Relaxed structures: C2/m NbTe2(20-1) on Pm-3m AuZn(110)

4 cells of NbTe2(20-1) on 10 of AuZn(110), with [132] along [1-11]; the film is strained by +0.3% and −3.0% in the plane and +1.1% along its normal. The learned potential PET-MAD placed the film on the substrate, for up to three pairs of terminations. DFT then relaxed up to 6 Å on each side of the interface, with the rest of the substrate held and the rest of the film rigid, and the same atoms of each slab alone.

The interface (60 Au, 24 Nb, 48 Te and 60 Zn atoms), relaxed in r2SCAN+rVV10:
192
Lattice="6.2797 8.8809 0 -12.5594 4.4404 0 0 0 38.4" pbc="T T F"
Zn -10.992 4.438 6.976
Zn -7.852 4.438 6.976
Zn -4.712 4.438 6.976
Zn -1.573 4.438 6.976
Zn 1.567 4.438 6.976
Zn -7.852 8.879 6.976
Zn -4.712 8.879 6.976
Zn -1.572 8.879 6.976
Zn 1.567 8.879 6.976
Zn 4.707 8.879 6.976
Au -3.144 2.217 7.065
Au -0.004 2.216 7.065
Au -9.423 6.657 7.065
Au -6.284 6.657 7.065
Au -3.144 6.657 7.065
Au -0.004 6.657 7.065
Au 3.136 6.657 7.065
Au -6.284 11.097 7.065
Au -3.144 11.097 7.065
Au -0.004 11.097 7.065
Zn -4.712 2.22 9.247
Zn -1.573 2.22 9.247
Zn 1.567 2.22 9.247
Zn -7.852 6.661 9.247
Zn -4.712 6.661 9.247
Zn -1.573 6.661 9.247
Zn 1.567 6.661 9.247
Zn 4.707 6.661 9.247
Zn -4.712 11.101 9.247
Zn -1.573 11.101 9.247
Au -9.42 4.438 9.282
Au -6.28 4.438 9.282
Au -3.14 4.438 9.282
Au 0 4.438 9.282
Au 3.14 4.438 9.282
Au -6.28 8.879 9.282
Au -3.14 8.879 9.282
Au 0 8.879 9.282
Au 3.139 8.879 9.282
Au 6.279 8.878 9.282
Au -6.28 2.22 11.466
Au -3.14 2.22 11.466
Au 0 2.22 11.466
Zn -10.989 4.44 11.466
Zn -7.85 4.44 11.466
Zn -4.71 4.44 11.466
Zn -1.57 4.44 11.466
Zn 1.57 4.44 11.466
Au -9.42 6.661 11.466
Au -6.28 6.661 11.466
Au -3.14 6.661 11.466
Au 0 6.661 11.466
Au 3.14 6.661 11.466
Zn -7.85 8.881 11.466
Zn -4.71 8.881 11.466
Zn -1.57 8.881 11.466
Zn 1.57 8.881 11.466
Zn 4.71 8.881 11.466
Au -6.28 11.101 11.466
Au -3.14 11.101 11.466
Zn -4.731 2.245 13.613
Zn -1.529 2.264 13.644
Au -6.355 4.458 13.644
Au -3.183 4.486 13.646
Au 3.146 4.469 13.627
Zn -4.757 6.675 13.609
Zn 1.622 6.702 13.619
Au -6.297 8.902 13.633
Au 3.2 8.922 13.647
Au 0.053 4.449 13.661
Zn -7.923 6.661 13.674
Zn -1.565 6.669 13.699
Au -3.173 8.904 13.677
Au 0.022 8.867 13.658
Zn -1.595 11.094 13.652
Zn -7.797 11.151 13.69
Au -9.447 4.43 13.791
Au -12.518 4.47 13.784
Zn -10.927 6.66 13.763
Zn -4.757 11.125 13.775
Zn -1.59 4.519 15.729
Au -3.177 2.308 15.754
Zn 1.653 4.308 15.82
Zn -4.852 4.456 15.837
Au 0.154 6.633 15.798
Au 3.135 6.63 15.841
Au -6.3 6.731 15.799
Au -3.289 6.703 15.785
Zn -1.533 8.806 15.782
Zn -7.878 8.894 15.808
Zn 1.688 8.887 15.845
Zn -4.801 9.037 15.819
Au 0.032 11.022 15.798
Au -0.056 2.172 15.882
Au -3.05 11.161 15.904
Zn -7.647 4.415 15.994
Au -9.254 6.563 16.032
Zn 4.528 8.927 15.963
Au -6.454 11.206 16.038
Zn -10.978 4.437 16.054
Au -0.04 4.406 17.824
Au -3.179 4.489 17.839
Au -3.139 8.929 17.836
Zn -1.575 6.676 17.878
Au 0.073 8.828 17.914
Zn -1.71 2.217 18.038
Au -9.394 8.77 18.01
Au -6.38 8.998 17.984
Zn -4.683 2.215 18.055
Au -9.193 4.48 18.116
Zn -11.022 6.564 18.067
Zn 1.615 6.572 18.13
Zn -4.795 6.743 18.071
Au 6.076 8.858 18.086
Zn -1.425 11.098 18.086
Zn -4.676 11.206 18.052
Au -6.111 4.396 18.315
Au 3.009 8.901 18.288
Zn 4.434 6.623 18.428
Zn -7.582 6.688 18.455
Te -3.329 6.877 20.6
Te -1.731 3.49 20.661
Te 0.307 6.451 20.699
Te -1.301 9.829 20.69
Te -4.881 10.23 20.699
Te -0.131 0.184 20.818
Te 1.845 3.079 20.755
Te -9.189 4.235 20.858
Te -5.448 3.927 21.193
Te -7.01 7.202 21.229
Te 2.496 9.434 21.21
Te 4.065 6.133 21.259
Nb -3.081 4.959 22.534
Nb -1.509 1.619 22.645
Nb 0.171 4.374 22.621
Nb -1.425 7.731 22.581
Nb -4.64 8.26 22.575
Nb -10.819 5.499 22.743
Nb 0.283 10.475 22.744
Nb -2.971 11.001 22.688
Nb -6.204 11.564 22.689
Nb -7.571 4.92 22.832
Nb 1.854 7.146 22.775
Nb -9.139 8.243 22.797
Te -3.7 2.66 24.105
Te -5.223 5.961 24.126
Te 4.16 8.187 24.175
Te -6.809 9.254 24.168
Te -1.474 5.659 24.534
Te 0.095 2.347 24.639
Te -3.029 8.938 24.588
Te -7.362 2.948 24.704
Te 2.03 5.209 24.687
Te -8.937 6.325 24.744
Te 0.453 8.533 24.658
Te -4.582 12.291 24.666
Te -0.045 0.206 27.524
Te -1.615 3.536 27.524
Te -5.13 3.971 27.472
Te 4.29 6.191 27.472
Te -3.185 6.866 27.524
Te -6.7 7.301 27.472
Te 2.72 9.521 27.472
Te -4.755 10.197 27.524
Te 2.164 3.214 28.008
Te -8.825 4.324 28.008
Te 0.594 6.544 28.008
Te -0.976 9.875 28.008
Nb -4.922 2.033 29.394
Nb -6.492 5.363 29.394
Nb 2.928 7.583 29.394
Nb -8.062 8.693 29.394
Nb -1.677 1.474 29.464
Nb 0 4.238 29.522
Nb -3.247 4.805 29.464
Nb -10.989 5.348 29.522
Nb -1.57 7.568 29.522
Nb -4.816 8.135 29.464
Nb -3.14 10.898 29.522
Nb -6.386 11.465 29.464
Te -7.081 3.058 30.949
Te 2.338 5.278 30.949
Te -8.651 6.388 30.949
Te 0.768 8.608 30.949
Te -3.33 2.733 31.411
Te -4.9 6.063 31.411
Te 4.52 8.283 31.411
Te -6.469 9.393 31.411
Te 0.221 2.306 31.452
Te -1.349 5.636 31.452
Te -2.919 8.966 31.452
Te -4.489 12.297 31.452

The strained slab of C2/m NbTe2(20-1) alone (24 Nb and 48 Te atoms), relaxed in r2SCAN+rVV10:
72
Lattice="6.2797 8.8809 0 -12.5594 4.4404 0 0 0 24" pbc="T T F"
Te -0.229 0.197 6.618
Te -1.797 3.528 6.619
Te -3.369 6.858 6.619
Te -4.937 10.189 6.619
Te 1.764 3.112 6.671
Te -9.23 4.222 6.677
Te 0.189 6.442 6.678
Te -1.377 9.774 6.671
Te -5.488 3.888 7.121
Te 3.931 6.108 7.121
Te -7.059 7.218 7.122
Te 2.361 9.438 7.123
Nb -1.607 1.585 8.569
Nb 0.094 4.359 8.627
Nb -3.178 4.917 8.569
Nb -10.899 5.483 8.627
Nb -1.48 7.706 8.627
Nb -4.747 8.246 8.569
Nb -3.046 11.023 8.627
Nb -6.319 11.579 8.57
Nb -7.631 4.922 8.708
Nb 1.788 7.143 8.708
Nb -9.203 8.251 8.711
Nb 0.216 10.473 8.711
Te -3.758 2.622 10.097
Te -5.328 5.95 10.099
Te 4.091 8.171 10.099
Te -6.899 9.282 10.097
Te 0.014 2.301 10.558
Te -7.455 2.979 10.628
Te 1.965 5.199 10.627
Te -1.553 5.633 10.551
Te -9.025 6.308 10.628
Te 0.395 8.529 10.628
Te -3.126 8.963 10.558
Te -4.693 12.293 10.553
Te -5.256 3.945 13.399
Te 4.163 6.165 13.399
Te -6.826 7.275 13.399
Te 2.594 9.496 13.399
Te -0.171 0.18 13.452
Te -1.741 3.51 13.452
Te -3.311 6.84 13.452
Te -4.881 10.171 13.452
Te 2.038 3.188 13.936
Te -8.951 4.298 13.936
Te 0.468 6.519 13.936
Te -1.102 9.849 13.936
Nb -5.048 2.007 15.321
Nb -6.618 5.337 15.321
Nb 2.802 7.557 15.321
Nb -8.188 8.668 15.321
Nb -1.803 1.449 15.391
Nb -0.126 4.212 15.449
Nb -3.373 4.779 15.391
Nb -11.116 5.322 15.449
Nb -1.696 7.542 15.449
Nb -4.942 8.109 15.391
Nb -3.266 10.872 15.449
Nb -6.512 11.44 15.391
Te -7.207 3.032 16.876
Te 2.212 5.252 16.876
Te -8.777 6.363 16.876
Te 0.642 8.583 16.876
Te -3.456 2.707 17.338
Te -5.026 6.037 17.338
Te 4.394 8.257 17.338
Te -6.595 9.367 17.338
Te 0.095 2.28 17.38
Te -1.475 5.61 17.38
Te -3.045 8.941 17.38
Te -4.615 12.271 17.38
